Relaxed crystal structures

Zn2V4O9 (C2/m), relaxed in r2SCAN+U:
{"group": "I2/m", "cell": {"a": 9.235, "b": 2.969, "c": 11.292, "beta": 91.61}, "sites": [["Zn", "4i", 0.825, 0, 0.6419], ["V", "4i", -0.0097, 0, 0.1558], ["V", "4i", 0.6769, 0, 0.131], ["O", "2a", 0, 0, 0], ["O", "4i", 0.6788, 0, -0.0181], ["O", "4i", 0.6286, 0, 0.7004], ["O", "4i", 0.0462, 0, 0.6589], ["O", "4i", 0.3211, 0, 0.67]]}

Zn2Ga2Ti2O9 (C2/m), no spin, relaxed in r2SCAN+U:
{"group": "I2/m", "cell": {"a": 8.822, "b": 3.047, "c": 12.125, "beta": 88.96}, "sites": [["Zn", "4i", 0.8425, 0, 0.581], ["Ti", "4i", 0.0139, 0, 0.1489], ["Ga", "4i", 0.6544, 0, 0.1573], ["O", "2a", 0, 0, 0], ["O", "4i", 0.6712, 0, 0.0088], ["O", "4i", 0.6388, 0, 0.6627], ["O", "4i", 0.018, 0, 0.6797], ["O", "4i", 0.3378, 0, 0.6781]]}

Zn2Ga2Ti2O9 (C2/m), no spin, relaxed in r2SCAN+U:
{"group": "I2/m", "cell": {"a": 10.036, "b": 3.08, "c": 11.044, "beta": 86.75}, "sites": [["Zn", "4i", 0.8605, 0, 0.6078], ["Ga", "4i", 0.0768, 0, 0.137], ["Ti", "4i", 0.664, 0, 0.1607], ["O", "2a", 0, 0, 0], ["O", "4i", 0.6371, 0, 0.0007], ["O", "4i", 0.6731, 0, 0.6669], ["O", "4i", 0.0232, 0, 0.7064], ["O", "4i", 0.2779, 0, 0.6601]]}
